Relaxed structures: P42/mnm MoO2(101) on Fm-3m BaF2(111)

4 cells of MoO2(101) on 7 of BaF2(111), with [1-2-1] along [2-31]; the film is strained by +2.7% and +1.5% in the plane and −1.4% along its normal. The learned potential PET-MAD placed the film on the substrate, for up to three pairs of terminations. DFT then relaxed up to 6 Å on each side of the interface, with the rest of the substrate held and the rest of the film rigid, and the same atoms of each slab alone.

The interface (42 Ba, 84 F, 40 Mo and 80 O atoms), relaxed in r2SCAN+rVV10:
246
Lattice="-2.1762 11.3079 0 -8.7048 -7.5386 0 0 0 44.8" pbc="T T F"
F -6.528 -3.771 6.579
F -8.704 -0.002 6.579
F -4.352 -0.002 6.579
F -6.528 3.768 6.579
F -2.176 3.768 6.579
F -4.352 7.537 6.579
F -2.176 11.306 6.579
Ba -8.708 -2.518 7.404
Ba -4.355 -2.518 7.404
Ba -6.532 1.251 7.404
Ba -2.179 1.251 7.404
Ba -8.708 5.02 7.404
Ba -4.355 5.02 7.404
Ba -2.179 8.79 7.404
F -8.706 -5.029 8.312
F -6.529 -1.26 8.312
F -2.177 -1.26 8.312
F -8.706 2.509 8.312
F -4.353 2.509 8.312
F -6.529 6.278 8.312
F -2.177 6.278 8.312
F -8.704 -2.511 10.048
F -4.352 -2.511 10.048
F -6.528 1.258 10.048
F -2.175 1.258 10.048
F -8.704 5.028 10.048
F -4.352 5.028 10.048
F -2.175 8.797 10.048
Ba -8.709 -5.026 10.958
Ba -6.533 -1.257 10.958
Ba -2.181 -1.257 10.958
Ba -8.709 2.512 10.958
Ba -4.357 2.512 10.958
Ba -6.533 6.282 10.958
Ba -2.181 6.282 10.958
F -6.529 -3.769 11.859
F -8.705 0 11.859
F -4.352 0 11.859
F 0 0 11.859
F -6.529 3.769 11.859
F -2.176 3.769 11.859
F -4.352 7.539 11.859
F -8.705 -5.026 13.636
F -6.529 -1.256 13.636
F -2.176 -1.256 13.636
F -8.705 2.513 13.636
F -4.352 2.513 13.636
F -6.529 6.282 13.636
F -2.176 6.282 13.636
Ba -6.529 -3.769 14.524
Ba -8.705 0 14.524
Ba -4.352 0 14.524
Ba 0 0 14.524
Ba -6.529 3.769 14.524
Ba -2.176 3.769 14.524
Ba -4.352 7.539 14.524
F -8.705 -2.513 15.413
F -4.352 -2.513 15.413
F -6.529 1.256 15.413
F -2.176 1.256 15.413
F -8.705 5.026 15.413
F -4.352 5.026 15.413
F -2.176 8.795 15.413
F -6.529 -3.769 17.189
F -8.705 0 17.189
F -4.352 0 17.189
F 0 0 17.189
F -6.529 3.769 17.189
F -2.176 3.769 17.189
F -4.352 7.539 17.189
Ba -8.705 -2.513 18.078
Ba -4.352 -2.513 18.078
Ba -6.529 1.256 18.078
Ba -2.176 1.256 18.078
Ba -8.705 5.026 18.078
Ba -4.352 5.026 18.078
Ba -2.176 8.795 18.078
F -8.705 -5.026 18.966
F -6.529 -1.256 18.966
F -2.176 -1.256 18.966
F -8.705 2.513 18.966
F -4.352 2.513 18.966
F -6.529 6.282 18.966
F -2.176 6.282 18.966
F -8.705 -2.513 20.743
F -4.352 -2.513 20.743
F -6.529 1.256 20.743
F -2.176 1.256 20.743
F -8.705 5.026 20.743
F -4.352 5.026 20.743
F -2.176 8.795 20.743
Ba -8.693 -5.053 21.65
Ba -2.18 -1.265 21.612
Ba -4.362 2.525 21.575
Ba -6.574 6.303 21.6
Ba -2.162 6.26 21.629
Ba -6.542 -1.22 21.731
Ba -8.692 2.499 21.682
F -4.316 -0.006 22.477
F -6.553 3.846 22.512
F -2.082 3.771 22.478
F -4.388 7.507 22.495
F -6.55 -3.741 22.619
F -8.748 0.002 22.638
F -2.23 11.254 22.594
F -4.154 2.759 24.049
F -8.691 -5.11 24.329
F -2.336 -1.375 24.322
F -6.512 1.369 24.273
F -6.656 6.199 24.317
F -2.284 6.171 24.264
F -8.831 2.728 24.368
F -6.411 -1.353 24.536
Ba -4.367 0.266 25.086
Ba -6.532 3.752 25.096
Ba -4.429 7.379 25.059
Ba -2.042 3.737 25.17
Ba -6.616 -3.775 25.334
Ba -8.577 0.256 25.303
Ba -2.337 11.107 25.293
F -8.825 -2.077 26.115
F -2.387 8.32 26.1
F -2.085 1.303 26.21
F -9.233 4.988 26.341
F -4.169 -2.963 26.353
F -4.423 3.036 26.449
O -5.231 5.57 27.598
O -8.491 -4.028 27.691
O -1.399 -1.035 27.679
O -4.092 -0.017 27.743
O -6.827 0.831 27.67
O -9.461 1.967 27.688
O -2.448 4.726 27.666
O -5.713 -4.646 27.767
Mo -9.377 -2.344 28.19
Mo -2.368 0.567 28.222
Mo -4.196 4.074 28.21
Mo -6.18 7.225 28.219
Mo -2.503 8.784 28.207
Mo -7.408 -5.471 28.277
Mo -5.828 -0.688 28.283
Mo -7.727 2.451 28.305
O -7.359 -1.775 28.722
O -9.923 -0.516 28.696
O -4.056 7.722 28.734
O -0.275 1.056 28.815
O -2.905 2.353 28.813
O -5.737 3.04 28.819
O -8.296 4.226 28.827
O -4.539 -2.357 28.899
O -7.183 -4.504 29.941
O -2.643 -0.31 29.93
O -5.512 0.249 29.93
O -8.088 1.504 29.926
O -1.027 4.394 29.911
O -3.886 4.96 29.901
O -6.444 6.276 29.904
O -2.249 9.631 29.919
Mo -9.701 0.54 30.633
Mo -2.616 3.386 30.65
Mo -4.51 6.717 30.633
Mo -7.785 -2.726 30.657
Mo -4.245 -1.315 30.664
Mo -0.699 0.109 30.659
Mo -6.151 2.016 30.655
Mo -8.046 5.29 30.653
O -5.913 -2.213 31.193
O -8.521 -0.995 31.176
O -1.446 1.846 31.182
O -4.275 2.509 31.191
O -6.892 3.733 31.194
O -9.707 4.376 31.185
O -2.637 7.185 31.17
O -5.244 8.452 31.173
O -9.727 1.728 32.242
O -5.262 5.813 32.248
O -5.909 -4.85 32.259
O -8.532 -3.616 32.261
O -1.456 -0.794 32.265
O -4.278 -0.136 32.272
O -6.896 1.097 32.262
O -2.648 4.571 32.255
Mo -6.656 -3.112 32.82
Mo -3.121 -1.695 32.816
Mo -8.562 0.19 32.816
Mo -5.024 1.599 32.82
Mo -1.489 3.017 32.816
Mo -10.465 3.484 32.82
Mo -6.929 4.901 32.816
Mo -3.392 6.311 32.82
O -8.929 -6.028 33.531
O -4.731 -2.716 33.525
O -7.297 -1.317 33.531
O -3.099 1.995 33.525
O -5.665 3.395 33.531
O -8.539 3.88 33.525
O -1.467 6.707 33.525
O -4.033 8.107 33.531
O -6.975 -4.083 34.581
O -2.771 -0.737 34.579
O -5.343 0.628 34.581
O -8.211 1.147 34.579
O -1.139 3.974 34.579
O -3.711 5.34 34.581
O -6.579 5.859 34.579
O -2.079 10.052 34.581
Mo -8.549 -5.024 35.303
Mo -5.058 -3.739 35.303
Mo -6.917 -0.312 35.303
Mo -3.425 0.973 35.303
Mo -8.866 2.857 35.303
Mo -5.285 4.399 35.303
Mo -1.793 5.684 35.303
Mo -3.652 9.111 35.303
O -5.797 -1.934 35.833
O -8.613 -1.271 35.839
O -1.54 1.556 35.839
O -4.165 2.777 35.833
O -6.981 3.441 35.839
O -9.605 4.662 35.833
O -2.533 7.489 35.833
O -5.349 8.153 35.839
O -5.745 -4.607 37.001
O -8.552 -3.919 37.004
O -1.479 -1.092 37.004
O -4.112 0.104 37.001
O -6.92 0.792 37.004
O -9.553 1.989 37.001
O -2.48 4.816 37.001
O -5.288 5.504 37.004
Mo -7.507 -5.64 37.442
Mo -9.296 -2.014 37.444
Mo -5.875 -0.928 37.442
Mo -2.224 0.813 37.444
Mo -7.664 2.698 37.444
Mo -4.243 3.784 37.442
Mo -6.032 7.409 37.444
Mo -2.61 8.495 37.442
O -4.675 -2.373 38.14
O -7.462 -1.622 38.141
O -0.389 1.205 38.141
O -3.043 2.339 38.14
O -5.83 3.089 38.141
O -8.484 4.223 38.14
O -1.411 7.05 38.14
O -4.198 7.801 38.141

The strained slab of P42/mnm MoO2(101) alone (40 Mo and 80 O atoms), relaxed in r2SCAN+rVV10:
120
Lattice="-2.1762 11.3079 0 -8.7048 -7.5386 0 0 0 24" pbc="T T F"
O -6.003 -4.674 6.807
O -8.738 -3.774 6.807
O -1.665 -0.947 6.807
O -4.371 0.037 6.807
O -7.106 0.938 6.807
O -9.811 1.922 6.807
O -2.738 4.749 6.807
O -5.473 5.649 6.807
Mo -7.77 -5.258 7.34
Mo -6.138 -0.546 7.34
Mo -2.693 0.604 7.34
Mo -8.133 2.489 7.34
Mo -4.506 4.165 7.34
Mo -1.06 5.316 7.34
Mo -6.5 7.2 7.34
Mo -2.874 8.877 7.34
O -4.685 -2.349 7.92
O -7.509 -1.705 7.92
O -0.436 1.122 7.92
O -3.053 2.363 7.92
O -5.877 3.007 7.92
O -8.494 4.247 7.92
O -1.421 7.075 7.92
O -4.245 7.718 7.92
O -7.294 -4.481 9.044
O -2.799 -0.3 9.044
O -5.662 0.231 9.043
O -8.24 1.584 9.044
O -1.167 4.411 9.044
O -4.03 4.943 9.043
O -6.608 6.296 9.044
O -2.398 9.654 9.043
Mo -7.932 -2.698 9.774
Mo -4.404 -1.307 9.772
Mo -0.859 0.129 9.774
Mo -9.845 0.578 9.772
Mo -6.3 2.013 9.774
Mo -2.772 3.405 9.772
Mo -8.212 5.289 9.772
Mo -4.667 6.725 9.774
O -6.055 -2.21 10.297
O -8.67 -0.967 10.295
O -1.598 1.86 10.295
O -4.423 2.501 10.297
O -7.038 3.745 10.295
O -9.863 4.386 10.297
O -2.79 7.213 10.297
O -5.406 8.457 10.295
O -6.079 -4.84 11.369
O -8.695 -3.598 11.371
O -1.623 -0.771 11.371
O -4.447 -0.128 11.369
O -7.063 1.114 11.371
O -9.887 1.757 11.369
O -2.815 4.583 11.369
O -5.431 5.826 11.371
Mo -6.821 -3.097 11.928
Mo -3.286 -1.679 11.925
Mo -8.726 0.205 11.925
Mo -5.189 1.615 11.928
Mo -1.653 3.032 11.925
Mo -10.629 3.499 11.928
Mo -7.094 4.917 11.925
Mo -3.557 6.326 11.928
O -4.895 -2.701 12.634
O -7.462 -1.301 12.639
O -0.389 1.526 12.639
O -3.263 2.011 12.634
O -5.83 3.41 12.639
O -8.704 3.895 12.634
O -1.631 6.722 12.634
O -4.197 8.122 12.639
O -7.139 -4.068 13.689
O -2.935 -0.722 13.688
O -5.507 0.644 13.689
O -8.376 1.163 13.688
O -1.303 3.99 13.688
O -3.875 5.356 13.689
O -6.744 5.874 13.688
O -2.243 10.067 13.689
Mo -8.713 -5.008 14.412
Mo -5.222 -3.724 14.412
Mo -7.081 -0.297 14.412
Mo -3.59 0.988 14.412
Mo -9.03 2.873 14.412
Mo -5.449 4.415 14.412
Mo -1.958 5.7 14.412
Mo -3.817 9.127 14.412
O -5.961 -1.919 14.942
O -8.778 -1.255 14.948
O -1.705 1.572 14.948
O -4.329 2.793 14.942
O -7.145 3.457 14.948
O -9.77 4.677 14.942
O -2.697 7.504 14.942
O -5.513 8.168 14.948
O -5.909 -4.592 16.11
O -8.716 -3.904 16.113
O -1.644 -1.077 16.113
O -4.277 0.12 16.11
O -7.084 0.808 16.113
O -9.717 2.005 16.11
O -2.645 4.831 16.11
O -5.452 5.519 16.113
Mo -7.671 -5.624 16.55
Mo -9.461 -1.999 16.553
Mo -6.039 -0.913 16.55
Mo -2.388 0.828 16.553
Mo -7.829 2.713 16.553
Mo -4.407 3.799 16.55
Mo -6.196 7.425 16.553
Mo -2.775 8.511 16.55
O -4.84 -2.357 17.249
O -7.626 -1.607 17.25
O -0.554 1.22 17.25
O -3.208 2.354 17.249
O -5.994 3.105 17.25
O -8.648 4.239 17.249
O -1.575 7.066 17.249
O -4.362 7.816 17.25
